Relaxed structures from a DFT study of the asymmetric 48.2° grain boundary (5 -7 1)/(-1 -1 1) (Σ15) in L12 Ni3Si

They can include metastable forms and reference structures, such as a clean host or a free molecule. Learned potentials proposed many of the starting structures, and made any amorphous part.

A form of the boundary (228 Ni and 76 Si atoms), relaxed in r2SCAN:
304
Lattice="8.4853 0 0.0021 4.2427 12.2475 0.0074 0.1977 0.6306 30.8189" pbc="T T T"
Ni 0 0 0
Ni 4.243 0 0
Ni 3.535 4.159 0.422
Si 7.777 4.168 0.406
Ni 5.648 10.292 0.411
Ni 9.901 10.289 0.38
Si 4.944 2.197 0.797
Ni 9.186 2.202 0.797
Ni 7.071 8.336 0.757
Ni 11.319 8.329 0.783
Si 2.121 0.244 1.209
Ni 6.368 0.245 1.204
Ni 4.236 6.366 1.201
Ni 8.476 6.389 1.213
Ni 5.661 4.436 1.635
Ni 9.89 4.416 1.596
Ni 7.776 10.542 1.587
Si 12.023 10.538 1.611
Ni 2.803 2.442 2.024
Ni 7.055 2.455 1.977
Ni 4.963 8.551 2.002
Si 9.202 8.581 2.002
Ni 4.246 0.491 2.411
Ni 8.491 0.501 2.413
Si 6.364 6.618 2.405
Ni 10.594 6.628 2.388
Si 3.535 4.651 2.816
Ni 7.79 4.667 2.818
Ni 5.66 10.767 2.805
Ni 9.891 10.772 2.778
Ni 7.104 8.807 3.145
Ni 4.922 2.711 3.178
Si 9.181 2.671 3.172
Ni 11.334 8.82 3.158
Ni 2.123 0.709 3.638
Si 6.375 0.721 3.641
Ni 4.204 6.828 3.628
Ni 8.496 6.85 3.658
Ni 9.96 4.906 3.973
Si 7.79 11.02 4.018
Ni 12.008 11.034 3.981
Ni 5.665 4.912 4.062
Ni 7.044 2.921 4.344
Ni 2.802 2.907 4.442
Si 4.964 9.088 4.403
Ni 9.225 9.057 4.39
Ni 4.252 0.999 4.813
Si 10.599 7.139 4.81
Ni 6.351 7.16 4.775
Ni 8.48 0.957 4.852
Si 7.762 5.151 5.193
Ni 5.609 11.252 5.207
Ni 9.908 11.273 5.173
Ni 3.578 5.054 5.304
Si 4.947 3.098 5.522
Ni 9.115 3.179 5.488
Ni 7.139 9.335 5.507
Ni 11.331 9.3 5.519
Ni 6.398 1.281 6.029
Ni 4.197 7.338 6.018
Si 2.09 1.152 6.09
Ni 8.483 7.415 6.084
Ni 9.887 5.401 6.333
Ni 7.765 11.546 6.361
Ni 5.72 5.571 6.474
Ni 11.915 11.495 6.686
Ni 6.984 3.465 6.763
Ni 5.055 9.489 6.772
Ni 2.607 3.308 6.876
Ni 9.386 9.692 7.109
Si 6.426 7.626 7.172
Ni 4.182 1.519 7.297
Ni 8.537 1.516 7.319
Ni 10.559 7.534 7.284
Si 9.768 11.998 7.408
Si 3.389 5.668 7.542
Ni 7.816 5.641 7.579
Ni 5.665 11.718 7.59
Si 9.049 3.711 7.698
Ni 4.775 3.843 7.657
Si 11.579 9.501 7.725
Ni 7.142 9.762 7.824
Ni 4.347 7.649 8.532
Ni 8.42 7.777 8.801
Ni 2.253 1.453 9
Ni 6.478 1.499 9.081
Ni 6.617 3.993 9.245
Si 0.126 0.276 9.337
Ni 2.258 3.966 9.305
Ni 10.805 11.259 9.269
Ni 4.379 0.22 9.417
Si 4.301 2.651 9.434
Ni 6.417 6.446 9.371
Ni 10.605 6.415 9.416
Ni 4.455 10.108 9.4
Si 8.721 10.146 9.411
Ni 4.362 5.234 9.524
Si 6.252 8.684 9.542
Ni 10.572 8.804 9.533
Ni 8.638 2.644 9.566
Si 8.592 5.289 9.621
Ni 6.601 11.139 9.664
Ni 5.726 2.795 11.245
Ni 7.877 8.965 11.245
Si 5.773 0.331 11.314
Ni 1.479 0.411 11.299
Ni 3.574 1.576 11.326
Ni 7.753 1.525 11.42
Si 1.538 2.792 11.4
Ni 3.616 4 11.423
Ni 7.837 4.008 11.431
Si 5.774 5.236 11.389
Ni 10.003 5.191 11.421
Ni 3.613 6.465 11.432
Ni 7.924 6.545 11.393
Ni 3.653 8.915 11.419
Ni 10.016 10.176 11.434
Ni 12.142 11.365 11.374
Ni 5.745 7.656 11.461
Si 10.047 7.65 11.466
Si 5.723 10.162 11.568
Ni 7.935 11.427 11.557
Ni 5.069 1.517 13.309
Si 2.932 0.336 13.424
Ni 7.181 0.284 13.426
Ni 0.795 1.56 13.355
Ni 2.944 2.761 13.402
Si 7.169 2.763 13.398
Ni 5.084 3.975 13.373
Ni 9.295 3.99 13.417
Si 2.946 5.224 13.41
Ni 7.173 5.258 13.393
Ni 5.031 6.429 13.431
Ni 9.306 6.436 13.416
Ni 2.934 7.689 13.431
Si 7.161 7.681 13.418
Ni 5.048 8.891 13.448
Ni 9.274 8.869 13.366
Ni 7.188 10.084 13.425
Si 11.424 10.117 13.403
Ni 5.086 11.38 13.415
Ni 9.329 11.309 13.488
Si 0.103 0.323 15.409
Ni 4.345 0.323 15.409
Ni 2.2 1.528 15.36
Ni 6.439 1.563 15.38
Si 4.337 2.765 15.373
Ni 8.582 2.75 15.398
Ni 2.231 3.975 15.416
Ni 6.472 4.003 15.38
Ni 4.343 5.197 15.414
Si 8.588 5.225 15.392
Ni 2.224 6.447 15.409
Ni 6.467 6.447 15.409
Si 4.345 7.669 15.427
Ni 8.59 7.697 15.404
Ni 6.462 8.891 15.439
Ni 10.702 8.919 15.403
Ni 4.351 10.144 15.42
Si 8.596 10.129 15.446
Ni 6.494 11.331 15.438
Ni 10.734 11.366 15.459
Ni 3.604 1.585 17.331
Ni 1.51 0.363 17.386
Ni 7.847 1.514 17.403
Si 1.509 2.777 17.416
Ni 5.745 2.81 17.394
Ni 7.885 4.003 17.37
Si 5.772 5.213 17.4
Ni 10 5.205 17.388
Ni 3.628 6.458 17.402
Ni 7.902 6.465 17.387
Ni 5.76 7.636 17.426
Si 9.987 7.67 17.408
Ni 3.639 8.904 17.401
Ni 7.85 8.919 17.446
Si 5.765 10.131 17.42
Ni 9.989 10.133 17.417
Si 10.001 12.558 17.395
Ni 3.66 4.025 17.452
Ni 12.139 11.334 17.464
Ni 7.864 11.377 17.509
Ni 4.999 1.467 19.261
Si 7.21 2.732 19.25
Ni 0.791 1.529 19.444
Ni 2.918 2.718 19.384
Ni 9.281 3.979 19.399
Si 2.886 5.244 19.353
Ni 7.188 5.238 19.358
Ni 5.009 6.349 19.426
Ni 9.32 6.429 19.387
Ni 2.93 7.703 19.398
Si 7.16 7.658 19.43
Ni 5.096 8.886 19.387
Ni 9.318 8.894 19.395
Si 11.395 10.102 19.419
Ni 5.18 11.369 19.398
Ni 9.36 11.318 19.493
Ni 11.455 12.483 19.519
Si 7.161 12.563 19.505
Ni 5.057 3.929 19.574
Ni 7.207 10.099 19.574
Ni 6.332 1.755 21.155
Si 4.342 7.605 21.198
Ni 2.361 4.09 21.286
Si 6.681 4.21 21.277
Ni 8.572 7.66 21.294
Ni 4.296 10.25 21.252
Si 4.212 2.748 21.407
Ni 8.479 2.786 21.418
Ni 6.516 6.448 21.447
Ni 2.328 6.479 21.403
Si 8.633 10.243 21.384
Ni 8.554 12.674 21.402
Ni 2.129 1.635 21.55
Ni 10.675 8.928 21.514
Si 12.807 12.618 21.481
Ni 6.316 8.901 21.574
Ni 6.455 11.395 21.737
Ni 10.68 11.441 21.819
Ni 4.513 5.118 22.017
Ni 8.586 5.245 22.286
Ni 5.791 3.132 22.994
Si 1.354 3.393 23.093
Si 3.884 9.183 23.12
Ni 7.269 1.176 23.229
Ni 5.117 7.253 23.239
Ni 8.158 9.051 23.162
Si 9.545 7.226 23.276
Si 3.166 0.896 23.41
Ni 2.375 5.36 23.534
Ni 4.397 11.378 23.499
Ni 8.751 11.375 23.522
Si 6.507 5.268 23.646
Ni 3.547 3.202 23.709
Ni 10.326 9.586 23.943
Ni 7.878 3.405 24.047
Ni 1.019 1.399 24.132
Ni 5.95 9.429 24.056
Ni 7.213 7.323 24.345
Ni 5.169 1.348 24.457
Ni 3.046 7.493 24.486
Ni 4.45 5.479 24.735
Si 10.843 11.742 24.729
Ni 8.736 5.556 24.8
Ni 6.536 11.613 24.789
Ni 1.602 3.594 25.3
Ni 5.794 3.559 25.311
Ni 3.818 9.715 25.33
Si 7.986 9.796 25.296
Ni 9.356 7.84 25.514
Ni 3.025 1.621 25.646
Ni 7.324 1.642 25.612
Si 5.171 7.743 25.625
Ni 6.582 5.734 26.043
Si 2.334 5.755 26.009
Ni 4.453 11.937 25.967
Ni 8.681 11.895 26.006
Ni 3.708 3.837 26.429
Si 7.97 3.806 26.416
Ni 10.131 9.987 26.376
Ni 5.889 9.973 26.475
Ni 0.925 1.86 26.837
Si 5.143 1.874 26.8
Ni 2.974 7.988 26.845
Ni 7.268 7.982 26.757
Ni 4.437 6.044 27.16
Ni 8.729 6.066 27.191
Si 6.558 12.173 27.178
Ni 10.81 12.185 27.181
Si 3.753 10.223 27.646
Ni 8.011 10.183 27.64
Ni 1.599 4.074 27.66
Ni 5.83 4.087 27.674
Ni 3.042 2.122 28.041
Ni 7.273 2.127 28.014
Ni 5.144 8.228 28.001
Si 9.398 8.243 28.002
Ni 2.339 6.266 28.431
Si 6.569 6.277 28.413
Ni 4.443 12.393 28.405
Ni 8.687 12.403 28.407
Si 3.732 4.313 28.817
Ni 7.971 4.343 28.816
Ni 5.878 10.439 28.842
Ni 10.13 10.452 28.795
Si 0.91 2.356 29.207
Ni 5.157 2.352 29.231
Ni 3.044 8.478 29.223
Ni 7.272 8.459 29.183
Ni 4.457 6.505 29.606
Ni 8.697 6.528 29.617
Ni 6.566 12.649 29.614
Si 10.812 12.651 29.61
Ni 1.614 4.565 30.036
Ni 3.747 10.692 30.022
Si 7.989 10.697 30.021
Ni 5.862 4.558 30.061
Ni 3.032 2.605 30.438
Ni 7.285 2.602 30.408
Si 5.156 8.726 30.413
Ni 9.398 8.736 30.397
Si 2.319 6.754 30.819
Ni 6.562 6.754 30.819

A form of the boundary (246 Ni and 82 Si atoms), relaxed in r2SCAN:
328
Lattice="8.4853 0 -0.0083 4.2427 12.2475 -0.0072 1.5761 5.9324 33.2113" pbc="T T T"
Ni 0 0 0
Ni 4.243 0 0
Ni 2.121 6.124 0
Si 6.364 6.124 0
Si 3.542 4.164 0.397
Ni 7.785 4.164 0.389
Ni 5.651 10.285 0.426
Ni 9.883 10.301 0.434
Ni 4.955 2.203 0.781
Si 9.197 2.195 0.768
Ni 11.3 8.338 0.792
Ni 7.084 8.353 0.825
Ni 2.125 0.226 1.211
Si 6.361 0.248 1.207
Ni 4.214 6.368 1.23
Ni 8.475 6.373 1.178
Ni 5.66 4.416 1.575
Ni 9.915 4.435 1.61
Si 7.772 10.533 1.623
Ni 12.008 10.547 1.6
Ni 2.829 2.447 1.954
Ni 7.055 2.453 1.996
Si 4.95 8.572 2.016
Ni 9.207 8.566 2.046
Ni 4.255 0.497 2.382
Ni 8.474 0.491 2.363
Ni 6.339 6.641 2.36
Si 10.609 6.613 2.37
Ni 3.572 4.62 2.845
Si 7.787 4.641 2.819
Ni 5.605 10.753 2.858
Ni 9.904 10.773 2.853
Ni 9.179 2.703 3.13
Si 4.983 2.671 3.184
Ni 11.387 8.847 3.193
Ni 7.071 8.82 3.255
Si 2.114 0.716 3.588
Ni 6.355 0.729 3.62
Ni 8.433 6.804 3.578
Ni 4.235 6.831 3.655
Ni 5.743 4.926 3.964
Ni 9.939 4.911 4.024
Ni 7.756 11.054 3.979
Si 12.001 11.055 4.045
Ni 2.796 2.858 4.333
Si 9.176 9.063 4.4
Ni 7.119 2.924 4.451
Ni 4.993 8.996 4.524
Ni 8.531 0.939 4.706
Si 6.359 7.03 4.743
Ni 10.538 7.143 4.688
Ni 4.2 0.949 4.785
Si 3.539 5.148 5.291
Ni 7.828 5.109 5.321
Ni 5.645 11.276 5.279
Ni 9.853 11.267 5.278
Si 9.275 3.233 5.427
Ni 4.91 3.287 5.47
Ni 11.334 9.365 5.599
Ni 7.139 9.464 5.663
Ni 8.39 7.355 5.984
Ni 2.115 1.149 6.144
Ni 6.233 1.224 6.078
Ni 4.05 7.265 6.097
Ni 5.64 5.43 6.46
Ni 9.917 5.474 6.494
Si 7.781 11.523 6.501
Ni 12.012 11.594 6.501
Ni 2.684 3.462 6.688
Si 6.852 3.523 6.768
Ni 9.206 9.531 6.786
Si 4.838 9.65 6.778
Si 4.206 1.767 6.927
Ni 8.342 1.769 6.852
Si 10.472 7.635 6.908
Ni 6.214 7.756 6.902
Ni 5.677 11.614 7.86
Ni 9.934 11.586 8.027
Ni 3.606 5.416 8.06
Ni 7.807 5.556 8.066
Ni 5.908 1.792 8.469
Si 1.506 4.222 8.543
Ni 3.63 7.946 8.502
Ni 8.044 7.969 8.486
Ni 1.532 1.846 8.556
Si 5.607 6.555 8.638
Ni 7.821 10.373 8.565
Ni 7.791 12.734 8.591
Si 12.101 12.793 8.631
Ni 5.741 4.237 8.665
Ni 3.599 10.458 8.71
Ni 3.69 2.977 8.771
Ni 7.947 3.18 8.789
Ni 10.018 6.555 8.768
Ni 5.767 9.133 8.76
Si 10.036 9.238 8.809
Ni 7.088 6.659 10.409
Ni 2.828 4.319 10.516
Ni 9.056 5.298 10.53
Ni 5.004 12.656 10.464
Ni 9.29 12.75 10.522
Ni 4.93 5.428 10.585
Si 2.898 6.676 10.613
Ni 4.966 7.839 10.621
Si 7.175 9.103 10.606
Ni 11.378 9.081 10.626
Ni 9.272 10.359 10.6
Ni 7.122 11.51 10.605
Si 7.153 13.943 10.587
Ni 11.402 13.943 10.623
Ni 0.857 2.87 10.673
Ni 5.025 2.969 10.677
Si 7.04 4.169 10.653
Ni 9.228 7.838 10.653
Ni 5.022 10.266 10.707
Si 11.375 11.505 10.737
Ni 6.456 5.43 12.545
Ni 2.256 3.008 12.604
Ni 6.432 2.954 12.643
Ni 8.557 4.144 12.614
Si 4.308 4.185 12.6
Ni 2.14 5.446 12.55
Ni 4.313 6.624 12.63
Si 8.545 6.628 12.585
Ni 6.454 7.866 12.557
Ni 10.68 7.873 12.624
Si 4.324 9.084 12.636
Ni 8.555 9.113 12.616
Ni 10.675 10.307 12.636
Ni 4.315 11.572 12.628
Si 8.529 11.558 12.583
Ni 6.407 12.798 12.566
Ni 10.657 12.758 12.621
Ni 8.554 13.948 12.597
Si 12.794 13.972 12.597
Ni 6.439 10.337 12.653
Ni 3.622 2.946 14.609
Ni 7.834 2.964 14.629
Si 1.475 4.182 14.593
Ni 5.716 4.219 14.593
Ni 3.572 5.398 14.585
Ni 7.838 5.411 14.584
Si 5.718 6.64 14.594
Ni 9.954 6.631 14.598
Ni 3.595 7.854 14.618
Ni 7.838 7.855 14.591
Ni 5.723 9.07 14.605
Si 9.959 9.081 14.623
Ni 3.608 10.313 14.615
Ni 7.847 10.305 14.628
Si 5.731 11.542 14.618
Ni 9.962 11.535 14.614
Ni 7.833 12.747 14.605
Ni 12.084 12.768 14.623
Ni 5.721 13.996 14.591
Si 9.964 13.987 14.622
Ni 2.89 4.187 16.589
Si 7.135 4.187 16.609
Ni 5.007 5.412 16.6
Ni 9.249 5.407 16.602
Si 2.891 6.632 16.602
Ni 7.131 6.63 16.591
Ni 5.012 7.858 16.602
Ni 9.25 7.86 16.604
Si 7.136 9.086 16.607
Ni 11.379 9.086 16.599
Ni 5.022 10.311 16.61
Ni 9.26 10.313 16.613
Ni 7.141 11.542 16.624
Si 11.38 11.54 16.613
Ni 5.023 12.765 16.613
Ni 9.264 12.759 16.615
Si 7.137 13.985 16.605
Ni 11.382 13.984 16.625
Ni 9.257 15.21 16.6
Ni 13.5 15.21 16.592
Si 4.308 4.185 18.593
Ni 8.55 4.176 18.623
Ni 2.188 5.404 18.591
Ni 6.439 5.424 18.61
Ni 4.31 6.637 18.6
Si 8.541 6.629 18.596
Ni 6.424 7.867 18.586
Ni 10.664 7.859 18.6
Si 4.313 9.09 18.592
Ni 8.549 9.102 18.61
Ni 6.434 10.317 18.623
Ni 10.677 10.317 18.597
Ni 4.318 11.54 18.616
Si 8.554 11.531 18.62
Ni 6.434 12.761 18.63
Ni 10.699 12.774 18.629
Ni 8.556 13.953 18.621
Si 12.797 13.989 18.622
Ni 6.438 15.208 18.585
Ni 10.65 15.226 18.605
Si 1.478 4.199 20.618
Ni 5.718 4.224 20.617
Ni 3.615 5.414 20.593
Ni 7.865 5.374 20.648
Si 5.743 6.613 20.631
Ni 9.956 6.6 20.586
Ni 7.833 7.834 20.561
Ni 3.597 7.865 20.578
Ni 5.716 9.059 20.598
Si 9.948 9.088 20.578
Ni 3.592 10.299 20.591
Si 5.727 11.544 20.629
Ni 9.959 11.547 20.584
Ni 5.714 14.028 20.6
Si 9.963 13.986 20.614
Ni 7.84 15.218 20.571
Ni 12.016 15.164 20.61
Ni 7.818 10.306 20.657
Ni 7.816 12.741 20.67
Ni 12.132 12.726 20.664
Si 2.897 6.667 22.478
Ni 9.249 7.905 22.508
Ni 9.247 15.203 22.537
Ni 13.415 15.302 22.541
Ni 2.87 4.229 22.591
Si 7.119 4.229 22.627
Ni 7.15 6.662 22.609
Ni 5 7.813 22.614
Ni 2.894 9.09 22.589
Si 7.097 9.068 22.609
Ni 5.044 10.334 22.561
Ni 9.306 10.333 22.594
Si 11.374 11.495 22.601
Ni 9.342 12.743 22.629
Si 7.232 14.003 22.562
Ni 4.982 5.422 22.693
Ni 9.268 5.516 22.75
Ni 5.216 12.873 22.685
Ni 11.443 13.852 22.698
Ni 7.184 11.512 22.806
Si 4.236 8.934 24.405
Ni 4.253 11.617 24.447
Ni 6.325 14.991 24.425
Ni 10.582 15.195 24.443
Ni 10.672 7.714 24.505
Ni 8.505 9.039 24.454
Ni 8.53 13.935 24.549
Si 2.171 5.379 24.584
Ni 6.48 5.437 24.623
Ni 6.451 7.798 24.649
Si 8.665 11.617 24.577
Ni 6.228 10.203 24.728
Ni 10.642 10.226 24.712
Si 12.766 13.949 24.671
Ni 12.74 16.326 24.659
Ni 8.364 16.379 24.745
Ni 6.465 12.616 25.148
Ni 4.338 6.586 25.187
Ni 10.666 12.756 25.155
Ni 8.595 6.558 25.354
Ni 8.057 10.416 26.312
Si 3.8 10.536 26.306
Si 10.066 16.404 26.287
Si 9.434 8.522 26.437
Ni 5.066 8.641 26.429
Si 7.42 14.649 26.446
Ni 5.929 16.402 26.362
Ni 11.588 14.709 26.526
Ni 2.259 6.578 26.713
Si 6.49 6.649 26.713
Ni 4.355 12.698 26.72
Ni 8.632 12.742 26.755
Ni 10.222 10.907 27.117
Ni 8.039 16.947 27.136
Ni 12.157 17.023 27.07
Ni 5.882 10.816 27.23
Ni 7.133 8.708 27.552
Ni 2.938 8.807 27.615
Ni 9.362 14.885 27.744
Si 4.997 14.939 27.787
Ni 4.419 6.904 27.936
Ni 8.626 6.896 27.936
Si 10.732 13.023 27.924
Ni 6.443 13.062 27.893
Ni 10.072 17.223 28.429
Ni 3.734 11.029 28.526
Si 7.913 11.142 28.471
Ni 5.741 17.232 28.509
Ni 9.279 9.176 28.69
Si 5.096 9.108 28.814
Ni 7.152 15.248 28.763
Ni 11.476 15.313 28.881
Si 2.27 7.117 29.169
Ni 6.516 7.117 29.236
Ni 8.529 13.246 29.25
Ni 4.333 13.261 29.19
Ni 10.037 11.341 29.56
Ni 5.839 11.368 29.637
Ni 7.916 17.443 29.594
Si 12.158 17.456 29.626
Ni 2.885 9.324 30.021
Ni 7.201 9.352 29.96
Si 9.289 15.501 30.031
Ni 5.093 15.468 30.084
Ni 4.368 7.399 30.361
Ni 8.667 7.419 30.357
Si 6.485 13.53 30.395
Ni 10.699 13.552 30.369
Si 3.662 11.559 30.844
Ni 10.016 17.675 30.832
Ni 7.933 11.531 30.854
Ni 5.798 17.68 30.852
Ni 5.065 9.605 31.168
Si 9.322 9.6 31.198
Ni 7.217 15.719 31.219
Ni 11.443 15.725 31.26
Ni 2.264 7.625 31.614
Si 6.499 7.638 31.591
Ni 4.356 13.736 31.604
Ni 8.612 13.756 31.64
Ni 5.797 11.799 32.036
Ni 10.058 11.803 31.984
Si 7.911 17.924 32.007
Ni 12.147 17.946 32.003
Ni 2.972 9.834 32.422
Ni 7.188 9.819 32.39
Si 5.074 15.976 32.446
Ni 9.317 15.968 32.433
Ni 4.388 7.87 32.78
Ni 8.621 7.886 32.788
Ni 6.487 14.007 32.825
Si 10.73 14.008 32.817
